Relaxed point defects in Li5TaO5 (C2/m)

Each is one defect in a periodic cell, named by the atoms that it adds and removes. Nearby atoms may have rearranged, and its site needn't be the most stable one. Unless it was free, the lattice is the bulk crystal's, which may come from another functional.

Nb in place of one Ta atom (Li40NbO40Ta7), loosely relaxed in r2SCAN:
88
Lattice="9.7086 0 0.0067 1.8551 7.9852 -5.4887 -1.8551 7.9852 5.4887" pbc="T T T"
Li 4.363 7.983 -4.648
O 9.696 7.984 -4.504
O 7.526 5.986 -3.695
O 2.681 7.985 -3.708
O 7.525 9.981 -3.694
Li 3.048 5.983 -3.516
Li 7.901 7.984 -3.512
Li 3.05 9.982 -3.517
Ta 5.782 5.986 -2.746
O 10.633 5.971 -2.747
Nb 0.928 7.984 -2.748
O 5.784 7.983 -2.748
Ta 5.783 9.981 -2.745
O 10.632 9.995 -2.741
Li 3.662 3.99 -1.978
Li 8.521 5.986 -1.976
Li 3.663 7.984 -1.98
Li 8.522 9.983 -1.975
Li 3.663 11.977 -1.978
O 8.895 3.986 -1.788
O 4.04 5.987 -1.795
O 8.879 7.982 -1.781
O 4.041 9.98 -1.795
O 8.895 11.983 -1.788
O 6.713 1.998 -0.995
O 1.861 3.989 -0.998
O 6.71 5.987 -0.995
O 1.871 7.983 -0.985
O 6.712 9.98 -0.995
O 1.862 11.98 -0.998
O 6.713 13.971 -0.995
Li 2.36 1.994 -0.846
Li 7.213 3.993 -0.843
Li 2.361 5.985 -0.845
Li 7.202 7.983 -0.839
Li 2.36 9.983 -0.846
Li 7.213 11.976 -0.843
Li 2.361 13.973 -0.845
Li 4.858 1.997 0
Li 0.001 3.991 -0.004
Li 4.854 5.986 0
Li 9.706 7.983 0.005
Li 4.853 9.98 0
Li 0 11.975 -0.003
Li 4.857 13.97 0
Li 7.352 2.001 0.848
Li 2.498 3.991 0.842
Li 7.349 5.988 0.845
Li 7.349 9.979 0.845
Li 2.498 11.976 0.843
Li 7.353 13.967 0.848
Li 2.504 7.984 0.855
O 2.999 1.996 0.994
O 7.849 3.997 0.998
O 2.998 5.985 0.996
O 7.851 7.983 0.998
O 2.998 9.98 0.995
O 7.849 11.969 0.997
O 2.999 13.971 0.994
O 0.816 3.994 1.788
O 5.668 5.989 1.793
O 0.816 7.983 1.789
O 5.668 9.977 1.793
O 0.816 11.973 1.788
Li 6.047 3.994 1.979
Li 1.194 5.988 1.973
Li 6.047 7.984 1.977
Li 1.194 9.979 1.973
Li 6.046 11.974 1.978
Ta -0.926 3.995 2.741
O 3.928 3.991 2.746
O -0.926 5.99 2.741
Ta 3.927 5.986 2.746
Ta -0.925 7.985 2.742
O 3.927 7.984 2.747
O -0.925 9.975 2.741
Ta 3.927 9.981 2.745
Ta -0.926 11.968 2.74
O 3.928 11.976 2.743
Li 6.661 5.989 3.516
Li 1.809 7.984 3.512
Li 6.661 9.979 3.516
O 2.187 5.989 3.696
O 7.04 7.984 3.699
O 2.186 9.98 3.696
O 0.008 7.984 4.491
Li 5.351 7.984 4.636
Li -1.85 7.985 5.483

Nb in place of one Ta atom (Li40NbO40Ta7, charge +2), loosely relaxed in r2SCAN:
88
Lattice="9.7086 0 0.0067 1.8551 7.9852 -5.4887 -1.8551 7.9852 5.4887" pbc="T T T"
Li 4.346 7.964 -4.672
O 9.647 7.905 -4.563
O 7.501 5.947 -3.689
O 7.542 9.94 -3.693
O 2.62 7.996 -3.641
Li 3.067 5.976 -3.46
Li 7.749 7.937 -3.487
Li 3.086 9.951 -3.47
Nb 10.495 7.813 -2.891
Ta 0.959 3.934 -2.704
Ta 5.78 5.959 -2.717
Ta 5.815 9.981 -2.737
O 5.831 7.969 -2.649
O 0.867 9.898 -2.527
O 1.102 5.985 -2.442
Li 3.863 8.005 -2.07
Li 3.711 3.91 -1.979
Li 8.525 9.991 -1.96
Li 3.726 12.011 -2.019
Li 8.454 5.908 -1.895
O 8.824 7.855 -1.852
O 8.928 3.976 -1.754
O 4.031 6.036 -1.768
O 4.088 9.965 -1.763
O 8.931 12.009 -1.769
O 1.266 9.15 -1.278
O 6.724 1.964 -1.002
O 1.907 3.859 -0.965
O 6.71 5.902 -0.971
O 6.761 10.037 -0.995
O 1.9 12.048 -0.99
O 6.683 13.942 -1.037
Li 7.128 7.969 -0.885
Li 2.4 1.942 -0.824
Li 7.247 3.937 -0.784
Li 2.42 5.707 -0.832
Li 7.262 11.978 -0.818
Li 2.406 13.989 -0.817
Li 2.579 10.28 -0.723
Li 4.831 1.94 -0.002
Li 0.027 3.87 0.04
Li 4.871 5.972 -0.003
Li 9.507 8.169 -0.027
Li 4.943 9.99 0.014
Li 0.026 11.998 0.03
Li 4.812 13.96 -0.014
Li 7.216 13.892 0.743
Li 7.27 1.955 0.779
Li 7.347 6.037 0.845
Li 2.526 3.891 0.894
O 2.965 6.039 0.948
Li 7.355 10 0.856
Li 2.522 12.042 0.917
O 3.009 1.894 1.018
O 7.805 8.013 0.964
O 3.027 9.949 1.004
O 2.986 14.013 1.023
O 7.912 3.765 1.069
Li 2.63 8.002 1.084
O 7.89 12.081 1.054
O 0.794 7.995 1.691
O 0.823 3.915 1.826
O 5.674 5.946 1.778
O 5.689 10.018 1.808
O 0.829 11.985 1.82
Li 1.198 5.997 1.9
Li 1.224 9.972 1.915
Li 6.082 3.958 1.97
Li 6.024 7.988 1.955
Li 6.08 11.976 1.996
O 3.872 3.978 2.646
O 8.773 5.993 2.598
Ta 3.923 5.967 2.704
O 3.967 7.969 2.693
Ta 8.774 8.002 2.69
Ta 3.942 9.981 2.749
O 8.765 9.973 2.694
O 3.837 11.964 2.744
Ta -0.9 4.1 2.778
Li 6.622 5.981 3.509
Li 1.784 7.967 3.511
Li 6.658 9.966 3.52
O 2.181 6.003 3.655
O 7.053 7.957 3.667
O 2.194 9.914 3.684
O -0.02 7.949 4.444
Li 5.314 7.955 4.529
Li -1.776 7.964 5.401

Nb in place of one Ta atom (Li40NbO40Ta7, charge -2), loosely relaxed in r2SCAN:
88
Lattice="9.7086 0 0.0067 1.8551 7.9852 -5.4887 -1.8551 7.9852 5.4887" pbc="T T T"
Li 1.861 7.991 -5.478
Li 4.377 7.99 -4.666
O 9.694 7.989 -4.517
O 2.751 7.993 -3.765
O 7.543 5.988 -3.695
O 7.544 9.995 -3.695
Li 3.028 6.015 -3.524
Li 7.919 7.991 -3.475
Li 3.034 9.969 -3.528
Ta 0.93 4.01 -2.748
O 0.932 5.954 -2.746
Ta 5.782 6.004 -2.745
O 5.785 7.991 -2.747
Nb 10.636 7.995 -2.742
Ta 5.784 9.98 -2.745
O 10.629 10.032 -2.747
Ta 0.928 11.968 -2.748
Li 3.657 3.999 -1.998
Li 8.534 6.013 -1.963
Li 3.644 7.992 -2.014
Li 8.537 9.97 -1.965
Li 3.657 11.982 -1.999
O 8.869 3.983 -1.763
O 4.021 5.991 -1.794
O 4.023 9.993 -1.795
O 8.869 12.004 -1.763
O 8.814 7.99 -1.725
O 6.705 2.005 -0.99
O 1.865 3.985 -0.995
O 6.685 5.986 -0.984
O 1.868 7.994 -0.973
O 6.687 9.998 -0.983
O 1.865 11.993 -0.995
O 6.702 13.979 -0.99
Li 2.356 2.002 -0.855
Li 2.348 5.998 -0.863
Li 2.354 9.982 -0.858
Li 2.354 13.979 -0.857
Li 7.213 4.001 -0.836
Li 7.19 7.99 -0.824
Li 7.213 11.985 -0.836
Li 4.86 2.005 0.004
Li 9.708 4.001 0.004
Li 4.849 5.994 -0.004
Li 9.705 7.991 -0.011
Li 4.853 9.989 -0.004
Li 0.002 11.984 -0.004
Li 4.86 13.978 0.003
Li 2.497 3.999 0.836
Li 2.499 7.991 0.843
Li 2.498 11.985 0.837
Li 7.362 1.997 0.863
Li 7.352 5.995 0.854
Li 7.356 9.988 0.856
Li 7.359 13.985 0.86
O 3.024 2.014 0.984
O 7.846 4.018 0.994
O 3.007 5.995 0.989
O 7.831 7.99 1.01
O 3.009 9.988 0.99
O 7.846 11.971 0.995
O 3.023 13.969 0.983
O 0.842 4.015 1.763
O 5.682 5.999 1.79
O 0.832 7.992 1.768
O 5.684 9.984 1.789
O 0.842 11.965 1.763
Li 6.054 4 1.997
Li 1.177 5.995 1.974
Li 6.049 7.991 1.996
Li 1.18 9.988 1.972
Li 6.055 11.984 1.998
O 3.927 4.003 2.744
O -0.922 6.005 2.746
Ta 3.927 5.995 2.744
Ta -0.926 7.991 2.742
O 3.928 7.992 2.746
Ta 3.928 9.988 2.745
O 8.781 9.975 2.747
O 3.927 11.981 2.744
Li 6.676 5.994 3.517
Li 1.808 7.992 3.494
Li 6.677 9.989 3.517
O 2.172 5.998 3.699
O 7.025 7.991 3.721
O 2.173 9.985 3.7
O 0.025 7.993 4.479
Li 5.355 7.991 4.644

Nb in place of one Ta atom (Li40NbO40Ta7, charge -1, atomic moments summing to 0.9 μB), loosely relaxed in r2SCAN:
88
Lattice="9.7086 0 0.0067 1.8551 7.9852 -5.4887 -1.8551 7.9852 5.4887" pbc="T T T"
Li 1.866 7.983 -5.478
Li 4.37 7.984 -4.665
O 9.691 7.984 -4.515
O 2.739 7.984 -3.763
O 7.53 5.98 -3.685
O 7.53 9.986 -3.685
Li 3.03 6.007 -3.533
Li 7.927 7.984 -3.472
Li 3.03 9.96 -3.533
Ta 0.928 4.004 -2.748
O 10.636 5.935 -2.743
Ta 5.783 5.988 -2.744
Nb 0.928 7.984 -2.748
O 5.783 7.985 -2.746
Ta 5.783 9.98 -2.744
O 10.636 10.036 -2.741
Ta 0.928 11.968 -2.748
Li 3.655 3.989 -1.995
Li 8.536 6.007 -1.957
Li 3.637 7.984 -2.017
Li 8.537 9.96 -1.956
Li 3.655 11.978 -1.995
O 8.886 3.968 -1.774
O 4.036 5.982 -1.804
O 4.036 9.986 -1.804
O 8.886 11.999 -1.774
O 8.826 7.983 -1.727
O 6.704 1.997 -0.991
O 1.87 3.975 -0.997
O 6.688 5.977 -0.985
O 1.874 7.983 -0.974
O 6.688 9.991 -0.985
O 1.871 11.991 -0.997
O 6.705 13.972 -0.991
Li 2.358 1.994 -0.854
Li 2.349 5.992 -0.862
Li 2.349 9.975 -0.862
Li 2.357 13.974 -0.855
Li 7.218 3.992 -0.837
Li 7.196 7.983 -0.823
Li 7.218 11.976 -0.837
Li 4.862 1.998 0.004
Li 0.001 3.992 -0.004
Li 4.849 5.985 -0.004
Li 9.7 7.983 -0.011
Li 4.849 9.982 -0.004
Li 0.001 11.977 -0.004
Li 4.862 13.97 0.004
Li 2.492 3.991 0.836
Li 2.495 7.983 0.84
Li 2.492 11.976 0.836
Li 7.361 1.991 0.862
Li 7.353 5.989 0.855
Li 7.353 9.979 0.854
Li 7.362 13.977 0.862
O 3.023 2.006 0.985
O 7.84 4.007 0.997
O 3.006 5.985 0.991
O 7.824 7.984 1.013
O 3.006 9.981 0.99
O 7.84 11.959 0.997
O 3.023 13.961 0.984
O 0.825 4.013 1.774
O 5.669 5.991 1.798
O 0.818 7.984 1.777
O 5.669 9.975 1.797
O 0.825 11.953 1.774
Li 6.056 3.993 1.995
Li 1.18 5.988 1.966
Li 6.051 7.983 1.993
Li 1.181 9.979 1.965
Li 6.056 11.974 1.995
O 3.928 3.993 2.745
O -0.926 6.002 2.742
Ta 3.929 5.982 2.744
Ta -0.927 7.978 2.74
O 3.927 7.984 2.745
O -0.926 9.962 2.741
Ta 3.928 9.984 2.743
O 3.928 11.973 2.744
Li 6.675 5.989 3.523
Li 1.805 7.984 3.496
Li 6.674 9.979 3.523
O 2.187 5.992 3.691
O 7.038 7.985 3.712
O 2.187 9.976 3.691
O 0.032 7.985 4.476
Li 5.36 7.984 4.649
